Relaxed structures: Ti4Ga5Sn

Films of Ti4Ga5Sn with (110) faces were cut to different thicknesses. Each has the bulk's composition, and bare surfaces. Indices refer to the conventional cell of the ordered crystal (P4/m). The in-plane lattice was held at the bulk's, and all atoms relaxed.

Ti4Ga5Sn (P4/m), relaxed in PBEsol:
{"group": "P4/m", "cell": {"a": 6.328, "c": 3.972}, "sites": [["Ga", "1a", 0, 0, 0], ["Ga", "4k", 0.0952, 0.687, 0.5], ["Sn", "1d", 0.5, 0.5, 0.5], ["Ti", "4j", 0.1894, 0.367, 0]]}

The (110) surface of Ti4Ga5Sn (P4/m), 4.5 Å film, relaxed in r2SCAN:
10
Lattice="4.0129 0 0 0 8.9912 0 0 0 16.9718" pbc="T T F"
Ti 0 1.087 6.828
Ga 2.006 5.367 6.941
Ga 2.006 2.752 7.315
Ti 0 7.058 7.695
Sn 2.006 0 8.486
Ga 0 4.496 8.486
Ti 0 1.933 9.276
Ga 2.006 6.239 9.656
Ga 2.006 3.625 10.031
Ti 0 7.904 10.143

The (110) surface of Ti4Ga5Sn (P4/m), 4.5 Å film, relaxed in PBEsol:
10
Lattice="3.972 0 0 0 8.9492 0 0 0 16.9718" pbc="T T F"
Ti 0 1.071 6.849
Ga 1.986 5.359 6.925
Ga 1.986 2.748 7.314
Ti 0 7.03 7.701
Sn 1.986 0 8.486
Ga 0 4.475 8.486
Ti 0 1.92 9.271
Ga 1.986 6.202 9.658
Ga 1.986 3.59 10.047
Ti 0 7.879 10.123

The (110) surface of Ti4Ga5Sn (P4/m), 9.0 Å film, relaxed in r2SCAN:
20
Lattice="4.0129 0 0 0 8.9912 0 0 0 21.4493" pbc="T T F"
Ti 0 1.339 6.803
Ga 2.006 5.608 6.811
Ga 2.006 2.904 7.404
Ti 0 7.101 7.804
Ga 0 4.438 8.163
Sn 2.006 0.06 8.373
Ti 0 2.034 9.346
Ga 2.006 6.368 9.462
Ga 2.006 3.567 10.307
Ti 0 8.201 10.526
Ti 0 5.286 10.924
Ga 2.006 0.929 11.142
Ga 2.006 7.119 11.987
Ti 0 2.461 12.103
Sn 2.006 4.436 13.077
Ga 0 0.057 13.286
Ti 0 6.386 13.645
Ga 2.006 1.591 14.045
Ti 0 3.156 14.646
Ga 2.006 7.879 14.639

The (110) surface of Ti4Ga5Sn (P4/m), 9.0 Å film, relaxed in PBEsol:
20
Lattice="3.972 0 0 0 8.9492 0 0 0 21.4493" pbc="T T F"
Ti 0 1.292 6.834
Ga 1.986 5.578 6.797
Ga 1.986 2.871 7.417
Ti 0 7.07 7.815
Ga 0 4.419 8.195
Sn 1.986 0.05 8.407
Ti 0 2.014 9.36
Ga 1.986 6.327 9.46
Ga 1.986 3.553 10.292
Ti 0 8.154 10.525
Ti 0 5.27 10.924
Ga 1.986 0.921 11.157
Ga 1.986 7.097 11.99
Ti 0 2.461 12.089
Sn 1.986 4.425 13.042
Ga 0 0.056 13.254
Ti 0 6.354 13.635
Ga 1.986 1.603 14.033
Ti 0 3.183 14.616
Ga 1.986 7.846 14.652

The (110) surface of Ti4Ga5Sn (P4/m), 13.4 Å film, relaxed in r2SCAN:
30
Lattice="4.0129 0 0 0 8.9912 0 0 0 25.9269" pbc="T T F"
Ti 0 1.293 6.835
Ga 2.006 5.571 6.815
Ga 2.006 2.874 7.418
Ti 0 7.067 7.77
Ga 0 4.415 8.153
Sn 2.006 0.044 8.354
Ti 0 2.036 9.389
Ga 2.006 6.389 9.45
Ga 2.006 3.577 10.294
Ti 0 8.214 10.461
Ti 0 5.305 10.891
Ga 2.006 0.997 11.131
Ga 2.006 7.171 11.98
Ti 0 2.531 12.213
Ga 0 0 12.963
Sn 2.006 4.496 12.963
Ti 0 6.46 13.714
Ga 2.006 1.821 13.947
Ga 2.006 7.995 14.795
Ti 0 3.686 15.036
Ti 0 0.777 15.466
Ga 2.006 5.414 15.633
Ga 2.006 2.603 16.477
Ti 0 6.955 16.538
Sn 2.006 8.947 17.573
Ga 0 4.577 17.773
Ti 0 1.924 18.157
Ga 2.006 6.117 18.508
Ga 2.006 3.42 19.111
Ti 0 7.698 19.092

The (110) surface of Ti4Ga5Sn (P4/m), 13.4 Å film, relaxed in PBEsol:
30
Lattice="3.972 0 0 0 8.9492 0 0 0 25.9269" pbc="T T F"
Ga 1.986 5.549 6.81
Ti 0 1.273 6.872
Ga 1.986 2.862 7.437
Ti 0 7.042 7.806
Ga 0 4.406 8.206
Sn 1.986 0.041 8.393
Ti 0 2.02 9.402
Ga 1.986 6.345 9.464
Ga 1.986 3.568 10.294
Ti 0 8.171 10.474
Ti 0 5.291 10.912
Ga 1.986 0.988 11.143
Ga 1.986 7.141 11.992
Ti 0 2.522 12.201
Ga 0 0 12.963
Sn 1.986 4.475 12.963
Ti 0 6.427 13.726
Ga 1.986 1.808 13.935
Ga 1.986 7.961 14.784
Ti 0 3.658 15.015
Ti 0 0.778 15.453
Ga 1.986 5.382 15.633
Ga 1.986 2.604 16.462
Ti 0 6.929 16.525
Sn 1.986 8.909 17.534
Ga 0 4.543 17.72
Ti 0 1.907 18.121
Ga 1.986 6.088 18.49
Ga 1.986 3.4 19.117
Ti 0 7.676 19.055

The (110) surface of Ti4Ga5Sn (P4/m), 17.9 Å film, relaxed in r2SCAN:
40
Lattice="4.0129 0 0 0 8.9912 0 0 0 30.4044" pbc="T T F"
Ti 0 1.305 6.834
Ga 2.006 5.571 6.802
Ga 2.006 2.884 7.407
Ti 0 7.065 7.766
Ga 0 4.418 8.147
Sn 2.006 0.044 8.342
Ti 0 2.038 9.381
Ga 2.006 6.386 9.444
Ga 2.006 3.584 10.281
Ti 0 8.214 10.444
Ti 0 5.31 10.893
Ga 2.006 0.998 11.119
Ga 2.006 7.176 11.974
Ti 0 2.523 12.196
Sn 2.006 4.51 12.944
Ga 0 8.988 12.947
Ti 0 6.48 13.749
Ga 2.006 1.841 13.932
Ga 2.006 8.009 14.791
Ti 0 3.696 14.963
Ti 0 0.799 15.441
Ga 2.006 5.478 15.614
Ga 2.006 2.655 16.472
Ti 0 7.007 16.655
Ga 0 4.499 17.458
Sn 2.006 8.977 17.461
Ti 0 1.973 18.208
Ga 2.006 6.31 18.43
Ga 2.006 3.498 19.286
Ti 0 8.177 19.512
Ti 0 5.273 19.96
Ga 2.006 0.911 20.124
Ti 0 2.458 21.024
Ga 2.006 7.101 20.96
Sn 2.006 4.451 22.062
Ga 0 0.078 22.257
Ti 0 6.422 22.638
Ga 2.006 1.611 22.998
Ti 0 3.19 23.57
Ga 2.006 7.916 23.602

The (110) surface of Ti4Ga5Sn (P4/m), 17.9 Å film, relaxed in PBEsol:
40
Lattice="3.972 0 0 0 8.9492 0 0 0 30.4044" pbc="T T F"
Ga 1.986 5.55 6.807
Ti 0 1.276 6.878
Ga 1.986 2.866 7.437
Ti 0 7.042 7.809
Ga 0 4.409 8.208
Sn 1.986 0.042 8.394
Ti 0 2.023 9.405
Ga 1.986 6.346 9.467
Ga 1.986 3.574 10.29
Ti 0 8.174 10.467
Ti 0 5.298 10.92
Ga 1.986 0.991 11.142
Ga 1.986 7.147 11.994
Ti 0 2.515 12.2
Sn 1.986 4.488 12.951
Ga 0 8.948 12.96
Ti 0 6.446 13.76
Ga 1.986 1.828 13.935
Ga 1.986 7.975 14.791
Ti 0 3.675 14.96
Ti 0 0.799 15.444
Ga 1.986 5.449 15.614
Ga 1.986 2.646 16.469
Ti 0 6.978 16.645
Ga 0 4.476 17.445
Sn 1.986 8.936 17.453
Ti 0 1.96 18.204
Ga 1.986 6.277 18.411
Ga 1.986 3.484 19.262
Ti 0 8.126 19.484
Ti 0 5.25 19.937
Ga 1.986 0.9 20.114
Ga 1.986 7.078 20.938
Ti 0 2.452 20.999
Sn 1.986 4.433 22.011
Ga 0 0.065 22.196
Ti 0 6.382 22.596
Ga 1.986 1.609 22.968
Ti 0 3.198 23.527
Ga 1.986 7.874 23.597
